Relaxed surfaces of Hf3B3Sn2 (P-6m2)

Miller indices refer to the conventional cell with roughly a = 3.2 Å, c = 27.6 Å. A slab's termination, or an adsorbate's site, needn't be the most stable one. Unless it was free, the lattice is the bulk crystal's, which may come from another functional.

A (10-10) slab (24 B, 24 Hf and 16 Sn atoms), relaxed in r2SCAN with the first 32 atoms held:
64
Lattice="3.214 0 0 0 27.3884 0 0 0 25.2059" pbc="T T F"
B 0 0 6.462
B 0 8.169 6.464
B 0 19.22 6.464
Hf 1.607 6.626 7.146
Hf 1.607 20.762 7.146
Hf 1.607 1.538 7.161
Hf 1.607 9.704 7.177
Hf 1.607 17.685 7.177
Hf 1.607 25.85 7.161
Sn 0 4.084 7.739
Sn 0 12.217 7.743
Sn 0 15.172 7.743
Sn 0 23.305 7.739
B 0 0 8.199
B 0 8.15 8.199
B 0 19.238 8.199
B 1.607 0 9.08
B 1.607 8.146 9.084
B 1.607 19.242 9.084
Hf 0 1.658 9.961
Hf 0 6.491 9.961
Hf 0 9.806 9.961
Hf 0 17.583 9.961
Hf 0 20.898 9.961
Hf 0 25.731 9.961
B 1.607 0 10.889
Sn 1.607 4.073 10.889
B 1.607 8.146 10.889
Sn 1.607 12.218 10.889
Sn 1.607 15.171 10.889
B 1.607 19.242 10.889
Sn 1.607 23.315 10.889
B 0 0 11.816
B 0 8.157 11.816
B 0 19.232 11.816
Hf 1.607 1.655 12.746
Hf 1.607 6.501 12.749
Hf 1.607 20.888 12.749
Hf 1.607 25.733 12.746
Hf 1.607 9.822 12.756
Hf 1.607 17.566 12.756
B 0 0 13.652
B 0 8.155 13.651
B 0 19.233 13.651
Sn 0 4.078 13.794
Sn 0 12.222 13.808
Sn 0 15.167 13.808
Sn 0 23.311 13.794
B 1.607 0 14.528
B 1.607 8.156 14.526
B 1.607 19.233 14.526
Hf 0 1.558 15.656
Hf 0 6.608 15.657
Hf 0 9.721 15.674
Hf 0 17.668 15.674
Hf 0 20.78 15.657
Hf 0 25.83 15.656
B 1.607 0 16.25
B 1.607 8.171 16.25
B 1.607 19.217 16.25
Sn 1.607 4.081 16.54
Sn 1.607 12.232 16.536
Sn 1.607 15.157 16.536
Sn 1.607 23.307 16.54

A (10-10) slab (24 B, 24 Hf and 16 Sn atoms), relaxed in r2SCAN with the first 32 atoms held:
64
Lattice="3.214 0 0 0 27.3884 0 0 0 25.2059" pbc="T T F"
Sn 1.607 4.08 6.164
Sn 1.607 12.233 6.182
Sn 1.607 15.156 6.182
Sn 1.607 23.308 6.164
B 1.607 0 6.457
B 1.607 8.17 6.46
B 1.607 19.219 6.46
Hf 0 6.604 7.049
Hf 0 9.717 7.04
Hf 0 17.671 7.04
Hf 0 20.784 7.049
Hf 0 1.558 7.05
Hf 0 25.831 7.05
B 1.607 0 8.179
B 1.607 8.148 8.183
B 1.607 19.24 8.183
Sn 0 4.075 8.909
Sn 0 12.215 8.907
Sn 0 15.173 8.907
Sn 0 23.313 8.909
B 0 0 9.054
B 0 8.146 9.057
B 0 19.243 9.057
Hf 1.607 1.658 9.961
Hf 1.607 6.491 9.961
Hf 1.607 9.806 9.961
Hf 1.607 17.583 9.961
Hf 1.607 20.898 9.961
Hf 1.607 25.731 9.961
B 0 0 10.889
B 0 8.152 10.889
B 0 19.237 10.889
B 1.607 0 11.796
B 1.607 8.146 11.794
B 1.607 19.243 11.794
Sn 1.607 4.081 11.922
Sn 1.607 23.308 11.922
Sn 1.607 12.255 12.039
Sn 1.607 15.133 12.039
Hf 0 1.669 12.732
Hf 0 6.49 12.739
Hf 0 9.841 12.718
Hf 0 17.547 12.718
Hf 0 20.899 12.739
Hf 0 25.719 12.732
B 1.607 0 13.608
B 1.607 8.162 13.6
B 1.607 19.226 13.6
B 0 0 14.489
B 0 8.166 14.483
B 0 19.222 14.483
Sn 0 4.091 15.015
Sn 0 23.297 15.015
Sn 0 12.224 15.074
Sn 0 15.164 15.074
Hf 1.607 1.537 15.533
Hf 1.607 6.643 15.544
Hf 1.607 9.713 15.516
Hf 1.607 17.675 15.516
Hf 1.607 20.746 15.544
Hf 1.607 25.852 15.533
B 0 0 16.226
B 0 8.183 16.218
B 0 19.205 16.218

A (10-10) slab with H added as an adsorbate (48 B, 1 H, 48 Hf and 32 Sn atoms), relaxed in r2SCAN with the first 64 atoms held:
129
Lattice="6.4281 0 0 0 27.3884 0 0 0 25.2059" pbc="T T F"
Sn 1.607 4.08 6.164
Sn 4.821 4.08 6.164
Sn 1.607 12.233 6.182
Sn 4.821 12.233 6.182
Sn 1.607 15.156 6.182
Sn 4.821 15.156 6.182
Sn 1.607 23.308 6.164
Sn 4.821 23.308 6.164
B 1.607 0 6.457
B 4.821 0 6.457
B 1.607 8.17 6.46
B 4.821 8.17 6.46
B 1.607 19.219 6.46
B 4.821 19.219 6.46
Hf 0 6.604 7.049
Hf 3.214 6.604 7.049
Hf 0 9.717 7.04
Hf 3.214 9.717 7.04
Hf 0 17.671 7.04
Hf 3.214 17.671 7.04
Hf 0 20.784 7.049
Hf 3.214 20.784 7.049
Hf 0 1.558 7.05
Hf 3.214 1.558 7.05
Hf 0 25.831 7.05
Hf 3.214 25.831 7.05
B 1.607 0 8.179
B 4.821 0 8.179
B 1.607 8.148 8.183
B 4.821 8.148 8.183
B 1.607 19.24 8.183
B 4.821 19.24 8.183
Sn 0 4.075 8.909
Sn 3.214 4.075 8.909
Sn 0 12.215 8.907
Sn 3.214 12.215 8.907
Sn 0 15.173 8.907
Sn 3.214 15.173 8.907
Sn 0 23.313 8.909
Sn 3.214 23.313 8.909
B 0 0 9.054
B 3.214 0 9.054
B 0 8.146 9.057
B 3.214 8.146 9.057
B 0 19.243 9.057
B 3.214 19.243 9.057
Hf 1.607 1.658 9.961
Hf 4.821 1.658 9.961
Hf 1.607 6.491 9.961
Hf 4.821 6.491 9.961
Hf 1.607 9.806 9.961
Hf 4.821 9.806 9.961
Hf 1.607 17.583 9.961
Hf 4.821 17.583 9.961
Hf 1.607 20.898 9.961
Hf 4.821 20.898 9.961
Hf 1.607 25.731 9.961
Hf 4.821 25.731 9.961
B 0 0 10.889
B 3.214 0 10.889
B 0 8.152 10.889
B 3.214 8.152 10.889
B 0 19.237 10.889
B 3.214 19.237 10.889
B 1.605 0.003 11.796
B 4.823 0.003 11.796
B 1.607 8.145 11.796
B 4.821 8.145 11.796
B 1.607 19.241 11.795
B 4.821 19.241 11.795
Sn 1.606 4.082 11.909
Sn 4.822 4.082 11.909
Sn 1.605 23.306 11.919
Sn 4.823 23.306 11.919
Sn 1.606 12.254 12.046
Sn 4.822 12.254 12.046
Sn 1.607 15.127 12.045
Sn 4.821 15.127 12.045
Hf 0 1.673 12.735
Hf 3.214 1.673 12.729
Hf 0 6.488 12.735
Hf 3.214 6.487 12.736
Hf 0 9.84 12.721
Hf 3.214 9.841 12.721
Hf 0 17.542 12.717
Hf 3.214 17.543 12.717
Hf 0 20.895 12.738
Hf 3.214 20.897 12.739
Hf 0 25.724 12.749
Hf 3.214 25.716 12.732
B 1.608 0.003 13.604
B 4.82 0.003 13.604
B 1.607 8.158 13.602
B 4.821 8.158 13.602
B 1.607 19.223 13.602
B 4.821 19.223 13.602
B 0 0.02 14.499
B 3.214 0.001 14.478
B 0 8.158 14.485
B 3.214 8.157 14.486
B 0 19.219 14.485
B 3.214 19.22 14.485
Sn 0 4.078 14.981
Sn 3.214 4.077 14.989
Sn 0 23.291 14.988
Sn 3.214 23.284 15.001
Sn 0 12.215 15.059
Sn 3.214 12.215 15.061
Sn 0 15.156 15.052
Sn 3.214 15.156 15.054
Hf 1.631 1.533 15.515
Hf 4.797 1.533 15.515
Hf 1.607 6.631 15.542
Hf 4.821 6.631 15.542
Hf 1.607 9.7 15.528
Hf 4.821 9.7 15.528
Hf 1.607 17.671 15.52
Hf 4.821 17.671 15.52
Hf 1.606 20.741 15.548
Hf 4.822 20.741 15.548
Hf 1.62 25.847 15.516
Hf 4.808 25.847 15.516
B 0 8.171 16.222
B 3.214 8.171 16.222
B 0 19.197 16.222
B 3.214 19.198 16.221
B 0 27.318 16.238
B 3.214 27.379 16.215
H 0 1.076 16.826

A (10-10) slab with H added as an adsorbate (48 B, 1 H, 48 Hf and 32 Sn atoms), relaxed in r2SCAN with the first 64 atoms held:
129
Lattice="6.4281 0 0 0 27.3884 0 0 0 25.2059" pbc="T T F"
B 0 0 6.462
B 3.214 0 6.462
B 0 8.169 6.464
B 3.214 8.169 6.464
B 0 19.22 6.464
B 3.214 19.22 6.464
Hf 1.607 6.626 7.146
Hf 4.821 6.626 7.146
Hf 1.607 20.762 7.146
Hf 4.821 20.762 7.146
Hf 1.607 1.538 7.161
Hf 4.821 1.538 7.161
Hf 1.607 9.704 7.177
Hf 4.821 9.704 7.177
Hf 1.607 17.685 7.177
Hf 4.821 17.685 7.177
Hf 1.607 25.85 7.161
Hf 4.821 25.85 7.161
Sn 0 4.084 7.739
Sn 3.214 4.084 7.739
Sn 0 12.217 7.743
Sn 3.214 12.217 7.743
Sn 0 15.172 7.743
Sn 3.214 15.172 7.743
Sn 0 23.305 7.739
Sn 3.214 23.305 7.739
B 0 0 8.199
B 3.214 0 8.199
B 0 8.15 8.199
B 3.214 8.15 8.199
B 0 19.238 8.199
B 3.214 19.238 8.199
B 1.607 0 9.08
B 4.821 0 9.08
B 1.607 8.146 9.084
B 4.821 8.146 9.084
B 1.607 19.242 9.084
B 4.821 19.242 9.084
Hf 0 1.658 9.961
Hf 3.214 1.658 9.961
Hf 0 6.491 9.961
Hf 3.214 6.491 9.961
Hf 0 9.806 9.961
Hf 3.214 9.806 9.961
Hf 0 17.583 9.961
Hf 3.214 17.583 9.961
Hf 0 20.898 9.961
Hf 3.214 20.898 9.961
Hf 0 25.731 9.961
Hf 3.214 25.731 9.961
B 1.607 0 10.889
B 4.821 0 10.889
Sn 1.607 4.073 10.889
Sn 4.821 4.073 10.889
B 1.607 8.146 10.889
B 4.821 8.146 10.889
Sn 1.607 12.218 10.889
Sn 4.821 12.218 10.889
Sn 1.607 15.171 10.889
Sn 4.821 15.171 10.889
B 1.607 19.242 10.889
B 4.821 19.242 10.889
Sn 1.607 23.315 10.889
Sn 4.821 23.315 10.889
B 0.003 -0.003 11.816
B 3.211 -0.003 11.816
B 0 8.157 11.815
B 3.214 8.157 11.815
B 0 19.233 11.814
B 3.214 19.233 11.814
Hf 4.821 1.653 12.743
Hf 1.607 6.504 12.749
Hf 4.821 6.505 12.748
Hf 1.607 20.884 12.747
Hf 4.821 20.888 12.749
Hf 1.607 25.732 12.745
Hf 4.821 25.73 12.741
Hf 1.607 1.647 12.763
Hf 1.607 9.821 12.761
Hf 4.821 9.82 12.761
Hf 1.607 17.57 12.76
Hf 4.821 17.57 12.76
B 0 8.154 13.654
B 3.214 8.154 13.654
B 0 19.236 13.653
B 3.214 19.236 13.653
B 0 27.384 13.652
B 3.214 27.384 13.652
Sn 3.216 4.082 13.79
Sn 6.427 4.082 13.79
Sn 0 12.221 13.816
Sn 3.214 12.221 13.816
Sn 0 15.167 13.803
Sn 3.214 15.167 13.803
Sn 0.001 23.312 13.794
Sn 3.213 23.312 13.794
B 1.607 8.159 14.528
B 4.821 8.158 14.527
B 1.607 19.233 14.526
B 4.821 19.232 14.526
B 1.607 27.365 14.547
B 4.821 27.385 14.519
Hf 3.232 1.565 15.639
Hf 6.41 1.565 15.639
Hf 3.241 25.836 15.638
Hf 6.401 25.836 15.638
Hf 0 6.609 15.657
Hf 3.214 6.609 15.657
Hf 0 9.723 15.675
Hf 3.214 9.723 15.675
Hf 0 17.667 15.671
Hf 3.214 17.667 15.671
Hf 3.216 20.78 15.652
Hf 6.426 20.78 15.652
B 4.821 0.011 16.238
B 1.607 0.051 16.269
B 1.607 8.171 16.254
B 4.821 8.171 16.253
B 1.607 19.218 16.251
B 4.821 19.219 16.254
Sn 1.607 4.081 16.523
Sn 4.821 4.089 16.528
Sn 1.607 12.233 16.53
Sn 4.821 12.233 16.53
Sn 4.821 15.15 16.517
Sn 1.607 15.15 16.515
Sn 1.607 23.294 16.539
Sn 4.821 23.312 16.536
H 1.607 26.383 16.952

A (10-10) slab with H added as an adsorbate (48 B, 1 H, 48 Hf and 32 Sn atoms), relaxed in r2SCAN with the first 64 atoms held:
129
Lattice="6.4281 0 0 0 27.3884 0 0 0 25.2059" pbc="T T F"
B 0 0 6.462
B 3.214 0 6.462
B 0 8.169 6.464
B 3.214 8.169 6.464
B 0 19.22 6.464
B 3.214 19.22 6.464
Hf 1.607 6.626 7.146
Hf 4.821 6.626 7.146
Hf 1.607 20.762 7.146
Hf 4.821 20.762 7.146
Hf 1.607 1.538 7.161
Hf 4.821 1.538 7.161
Hf 1.607 9.704 7.177
Hf 4.821 9.704 7.177
Hf 1.607 17.685 7.177
Hf 4.821 17.685 7.177
Hf 1.607 25.85 7.161
Hf 4.821 25.85 7.161
Sn 0 4.084 7.739
Sn 3.214 4.084 7.739
Sn 0 12.217 7.743
Sn 3.214 12.217 7.743
Sn 0 15.172 7.743
Sn 3.214 15.172 7.743
Sn 0 23.305 7.739
Sn 3.214 23.305 7.739
B 0 0 8.199
B 3.214 0 8.199
B 0 8.15 8.199
B 3.214 8.15 8.199
B 0 19.238 8.199
B 3.214 19.238 8.199
B 1.607 0 9.08
B 4.821 0 9.08
B 1.607 8.146 9.084
B 4.821 8.146 9.084
B 1.607 19.242 9.084
B 4.821 19.242 9.084
Hf 0 1.658 9.961
Hf 3.214 1.658 9.961
Hf 0 6.491 9.961
Hf 3.214 6.491 9.961
Hf 0 9.806 9.961
Hf 3.214 9.806 9.961
Hf 0 17.583 9.961
Hf 3.214 17.583 9.961
Hf 0 20.898 9.961
Hf 3.214 20.898 9.961
Hf 0 25.731 9.961
Hf 3.214 25.731 9.961
B 1.607 0 10.889
B 4.821 0 10.889
Sn 1.607 4.073 10.889
Sn 4.821 4.073 10.889
B 1.607 8.146 10.889
B 4.821 8.146 10.889
Sn 1.607 12.218 10.889
Sn 4.821 12.218 10.889
Sn 1.607 15.171 10.889
Sn 4.821 15.171 10.889
B 1.607 19.242 10.889
B 4.821 19.242 10.889
Sn 1.607 23.315 10.889
Sn 4.821 23.315 10.889
B 0.006 0 11.82
B 3.208 0 11.82
B 0 8.156 11.814
B 3.214 8.156 11.814
B 0 19.232 11.814
B 3.214 19.232 11.814
Hf 4.821 1.657 12.735
Hf 1.607 6.506 12.748
Hf 4.821 6.505 12.749
Hf 1.607 20.883 12.748
Hf 4.821 20.884 12.749
Hf 4.821 25.732 12.735
Hf 1.607 1.655 12.754
Hf 1.607 9.82 12.761
Hf 4.821 9.82 12.761
Hf 1.607 17.569 12.761
Hf 4.821 17.568 12.761
Hf 1.607 25.733 12.754
B 0.001 0 13.659
B 3.213 0 13.659
B -0.001 8.152 13.653
B 3.215 8.152 13.653
B -0.001 19.236 13.653
B 3.215 19.236 13.653
Sn 0 4.082 13.785
Sn 3.214 4.082 13.785
Sn 0 12.222 13.808
Sn 3.214 12.222 13.808
Sn 0 15.167 13.808
Sn 3.214 15.167 13.808
Sn 0 23.306 13.785
Sn 3.214 23.306 13.785
B 4.821 0 14.519
B 1.607 8.156 14.527
B 4.821 8.154 14.527
B 1.607 19.232 14.527
B 4.821 19.235 14.527
B 1.607 0 14.585
Hf 3.251 1.579 15.616
Hf 6.391 1.579 15.616
Hf 3.251 25.809 15.616
Hf 6.391 25.809 15.616
Hf 0.002 6.607 15.655
Hf 3.212 6.607 15.655
Hf 0 9.722 15.673
Hf 3.214 9.722 15.673
Hf 0 17.666 15.673
Hf 3.214 17.666 15.673
Hf 0.002 20.781 15.655
Hf 3.212 20.781 15.655
B 4.821 0 16.238
B 1.607 0 16.252
B 1.607 8.17 16.254
B 4.821 8.174 16.253
B 1.607 19.218 16.254
B 4.821 19.215 16.253
Sn 1.607 4.073 16.528
Sn 4.821 4.096 16.528
Sn 1.607 12.236 16.521
Sn 4.821 12.236 16.523
Sn 1.607 15.152 16.521
Sn 4.821 15.152 16.523
Sn 1.607 23.315 16.528
Sn 4.821 23.292 16.528
H 1.607 0 17.45
